Relaxed structures: Fm-3m PbF2(111) on F-43m InAs(111)A

4 cells of PbF2(111) on 4 of InAs(111)A, with [1-10] along [10-1]; the film is strained by +3.3% and +3.3% in the plane and −3.4% along its normal. The learned potential PET-MAD placed the film on the substrate, for up to three pairs of terminations. DFT then relaxed up to 6 Å on each side of the interface, with the rest of the substrate held and the rest of the film rigid, and the same atoms of each slab alone.

The interface (28 As, 48 F, 28 In and 24 Pb atoms), relaxed in r2SCAN+rVV10:
128
Lattice="8.6093 0 0 -4.3047 7.4559 0 0 0 56" pbc="T T F"
In 0.003 7.455 6.614
As 0 2.475 7.644
As 4.303 2.349 8.123
As -2.032 6.274 8.124
As 2.045 6.272 8.121
In 0.004 0.141 8.82
In -2.024 3.646 8.817
In 2.021 3.648 8.821
In 0.009 7.454 9.463
As -2.154 3.729 11.519
As 2.155 3.73 11.521
As 4.305 7.451 11.519
As 4.305 0.002 11.952
In 2.152 1.243 12.478
In 6.457 1.243 12.478
In 0 4.971 12.478
In 4.305 4.971 12.478
As 2.152 1.243 15.114
As 6.457 1.243 15.114
As 0 4.971 15.114
As 4.305 4.971 15.114
In 0 2.485 15.993
In 4.305 2.485 15.993
In -2.152 6.213 15.993
In 2.152 6.213 15.993
As 0 2.485 18.629
As 4.305 2.485 18.629
As -2.152 6.213 18.629
As 2.152 6.213 18.629
In 0 0 19.508
In 4.305 0 19.508
In -2.152 3.728 19.508
In 2.152 3.728 19.508
As 0 0 22.144
As 4.305 0 22.144
As -2.152 3.728 22.144
As 2.152 3.728 22.144
In 2.152 1.243 23.023
In 6.457 1.243 23.023
In 0 4.971 23.023
In 4.305 4.971 23.023
As 2.138 1.248 25.647
As 6.461 1.241 25.647
As 4.294 4.982 25.647
As -0.018 4.981 25.691
In 4.302 2.488 26.48
In -0.006 2.475 26.572
In -2.188 6.235 26.58
In 2.159 6.225 26.573
As 4.311 2.483 29.136
As 0.001 2.169 29.223
As -2.49 6.41 29.233
As 2.427 6.372 29.224
In -2.002 3.841 29.468
In 2.005 3.814 29.47
In -0.022 7.272 29.469
F -2.148 3.747 31.716
F 2.126 3.747 31.721
F -0.014 7.445 31.718
F 8.597 0.008 32.538
Pb -0.01 2.425 32.481
Pb 4.297 2.493 32.462
Pb -2.227 6.257 32.489
Pb 2.2 6.258 32.483
F 2.234 1.309 33.224
F 6.353 1.306 33.222
F 4.288 4.871 33.224
F -0.006 4.977 33.266
F -0.007 2.476 34.934
F 4.295 2.495 34.94
F -2.173 6.227 34.941
F 2.157 6.227 34.937
Pb 2.148 1.25 35.724
Pb 6.447 1.252 35.723
Pb -0.009 4.977 35.694
Pb 4.299 4.975 35.724
F 4.298 0.007 36.493
F 8.603 0.007 36.493
F 2.146 3.735 36.493
F 6.451 3.735 36.493
F 2.146 1.25 38.224
F 6.451 1.25 38.224
F -0.006 4.978 38.224
F 4.299 4.978 38.224
Pb 4.298 0.008 39.003
Pb 8.603 0.008 39.003
Pb 2.146 3.736 39.003
Pb 6.451 3.736 39.003
F -0.007 2.492 39.781
F 4.298 2.492 39.781
F -2.159 6.22 39.781
F 2.146 6.22 39.781
F 4.299 0.007 41.513
F 8.603 0.007 41.513
F 2.146 3.735 41.513
F 6.451 3.735 41.513
Pb -0.006 2.493 42.291
Pb 4.298 2.493 42.291
Pb -2.159 6.221 42.291
Pb 2.146 6.221 42.291
F 2.146 1.249 43.07
F 6.45 1.249 43.07
F -0.006 4.977 43.07
F 4.298 4.977 43.07
F -0.006 2.492 44.801
F 4.299 2.492 44.801
F -2.158 6.22 44.801
F 2.146 6.22 44.801
Pb 2.14 1.256 45.604
Pb 6.444 1.256 45.604
Pb -0.013 4.984 45.604
Pb 4.292 4.984 45.604
F -0.006 0.012 46.486
F 4.299 0.012 46.486
F -2.158 3.74 46.486
F 2.146 3.74 46.486
F 2.159 1.257 48.009
F 6.463 1.257 48.009
F 0.006 4.985 48.009
F 4.311 4.985 48.009
Pb 4.287 0.012 48.867
Pb 8.591 0.012 48.867
Pb 2.134 3.74 48.867
Pb 6.439 3.74 48.867
F 0.003 2.503 49.35
F 4.307 2.503 49.35
F -2.15 6.231 49.35
F 2.155 6.231 49.35

The strained slab of Fm-3m PbF2(111) alone (48 F and 24 Pb atoms), relaxed in r2SCAN+rVV10:
72
Lattice="8.6093 0 0 -4.3047 7.4559 0 0 0 30.72" pbc="T T F"
F 0.004 0.009 6.712
F 4.308 0.008 6.713
F -2.148 3.736 6.714
F 2.155 3.737 6.712
Pb -0.014 2.49 7.176
Pb 4.29 2.489 7.175
Pb -2.167 6.218 7.176
Pb 2.138 6.217 7.176
F 2.158 1.251 8.014
F 6.463 1.251 8.012
F 0.007 4.979 8.013
F 4.31 4.979 8.014
F -0.002 2.491 9.542
F 4.3 2.492 9.541
F -2.156 6.219 9.542
F 2.15 6.22 9.542
Pb 2.149 1.249 10.415
Pb 6.452 1.25 10.414
Pb -0.004 4.978 10.415
Pb 4.301 4.978 10.415
F -0.003 0.006 11.206
F 4.301 0.006 11.206
F -2.156 3.734 11.206
F 2.149 3.734 11.206
F 2.15 1.249 12.937
F 6.454 1.249 12.937
F -0.003 4.977 12.937
F 4.302 4.977 12.937
Pb -0.003 0.007 13.716
Pb 4.301 0.007 13.716
Pb -2.155 3.736 13.716
Pb 2.149 3.736 13.716
F -0.003 2.491 14.495
F 4.301 2.491 14.495
F -2.156 6.219 14.495
F 2.149 6.219 14.495
F -0.003 0.006 16.226
F 4.302 0.006 16.226
F -2.155 3.735 16.226
F 2.15 3.735 16.226
Pb -0.003 2.493 17.004
Pb 4.301 2.493 17.004
Pb -2.155 6.221 17.004
Pb 2.149 6.221 17.004
F 2.149 1.249 17.783
F 6.454 1.249 17.783
F -0.003 4.977 17.783
F 4.301 4.977 17.783
F -0.003 2.492 19.514
F 4.302 2.492 19.514
F -2.155 6.22 19.514
F 2.15 6.22 19.514
Pb 2.143 1.256 20.317
Pb 6.448 1.256 20.317
Pb -0.009 4.984 20.317
Pb 4.295 4.984 20.317
F -0.003 0.011 21.199
F 4.302 0.011 21.199
F -2.155 3.739 21.199
F 2.15 3.739 21.199
F 2.162 1.257 22.722
F 6.466 1.257 22.722
F 0.01 4.984 22.722
F 4.314 4.984 22.722
Pb 4.29 0.011 23.58
Pb 8.595 0.011 23.58
Pb 2.138 3.739 23.58
Pb 6.442 3.739 23.58
F 0.006 2.502 24.063
F 4.31 2.502 24.063
F -2.147 6.23 24.063
F 2.158 6.23 24.063

The interface (28 As, 48 F, 28 In and 24 Pb atoms), relaxed in r2SCAN+rVV10:
128
Lattice="8.6093 0 0 -4.3047 7.4559 0 0 0 56" pbc="T T F"
As 4.307 2.415 6.686
As -2.089 6.244 6.686
As 2.097 6.245 6.686
In 2.574 3.971 7.863
In 6.053 3.959 7.854
In 4.309 6.977 7.854
In 0.003 7.455 7.851
As 0 0.017 10.446
As -2.137 3.715 10.45
As 2.136 3.714 10.452
As 0 7.451 10.481
In 2.167 1.229 11.334
In 6.443 1.23 11.335
In -0.002 4.984 11.335
In 4.304 4.97 11.345
As 2.152 1.243 13.97
As 6.457 1.243 13.97
As 0 4.971 13.97
As 4.305 4.971 13.97
In 0 2.485 14.849
In 4.305 2.485 14.849
In -2.152 6.213 14.849
In 2.152 6.213 14.849
As 0 2.485 17.485
As 4.305 2.485 17.485
As -2.152 6.213 17.485
As 2.152 6.213 17.485
In 0 0 18.364
In 4.305 0 18.364
In -2.152 3.728 18.364
In 2.152 3.728 18.364
As 0 0 21
As 4.305 0 21
As -2.152 3.728 21
As 2.152 3.728 21
In 2.152 1.243 21.878
In 6.457 1.243 21.878
In 0 4.971 21.878
In 4.305 4.971 21.878
As 2.152 1.243 24.514
As 6.457 1.243 24.514
As 0 4.971 24.514
As 4.305 4.971 24.514
In 2.138 6.22 25.211
In 4.301 2.488 25.417
In -2.147 6.225 25.405
In 0.02 2.485 25.529
As 1.939 6.45 27.737
As -2.267 6.33 28.043
As 4.232 2.719 28.062
As 0.122 2.555 28.297
In 4.168 0.209 28.727
In -2.121 3.834 28.852
In 4.073 7.395 28.941
In 2.224 4.193 29.031
F 4.259 0.209 30.799
F -2.064 3.88 30.937
As 3.449 5.694 30.877
Pb -2.418 7.139 32.594
Pb -0.182 3.284 32.668
Pb 4.201 3.52 32.713
Pb 1.786 7.09 32.709
F -0.236 0.554 33.133
F 2.067 2.124 33.199
F -0.323 5.64 33.161
F 6.394 2.509 33.363
F 5.398 5.245 33.648
F 2.531 5.047 33.753
F -2.051 7.329 34.839
F -0.099 3.415 34.946
F 4.145 3.322 35.135
F 1.941 7.204 35.284
Pb 3.987 5.841 35.745
Pb 2.022 2.169 35.81
Pb -0.185 5.899 35.83
Pb 6.325 2.169 35.886
F -0.145 0.944 36.6
F 4.16 0.944 36.6
F -2.297 4.672 36.6
F 2.007 4.672 36.6
F 2.008 2.188 38.331
F 6.313 2.188 38.331
F -0.144 5.915 38.331
F 4.16 5.915 38.331
Pb -0.145 0.946 39.11
Pb 4.16 0.946 39.11
Pb -2.297 4.674 39.11
Pb 2.008 4.674 39.11
F -0.145 3.43 39.888
F 4.16 3.43 39.888
F -2.297 7.158 39.888
F 2.007 7.158 39.888
F -0.144 0.945 41.619
F 4.16 0.945 41.619
F -2.297 4.673 41.619
F 2.008 4.673 41.619
Pb -0.145 3.431 42.398
Pb 4.16 3.431 42.398
Pb -2.297 7.159 42.398
Pb 2.008 7.159 42.398
F 2.007 2.187 43.177
F 6.312 2.187 43.177
F -0.145 5.915 43.177
F 4.16 5.915 43.177
F -0.144 3.43 44.908
F 4.16 3.43 44.908
F -2.297 7.158 44.908
F 2.008 7.158 44.908
Pb 2.001 2.194 45.711
Pb 6.306 2.194 45.711
Pb -0.151 5.922 45.711
Pb 4.154 5.922 45.711
F -0.144 0.95 46.592
F 4.16 0.95 46.592
F -2.297 4.678 46.592
F 2.008 4.678 46.592
F 2.02 2.195 48.116
F 6.325 2.195 48.116
F -0.132 5.923 48.116
F 4.173 5.923 48.116
Pb -0.156 0.95 48.974
Pb 4.148 0.95 48.974
Pb -2.309 4.678 48.974
Pb 1.996 4.678 48.974
F -0.136 3.441 49.457
F 4.169 3.441 49.457
F -2.288 7.169 49.457
F 2.016 7.169 49.457
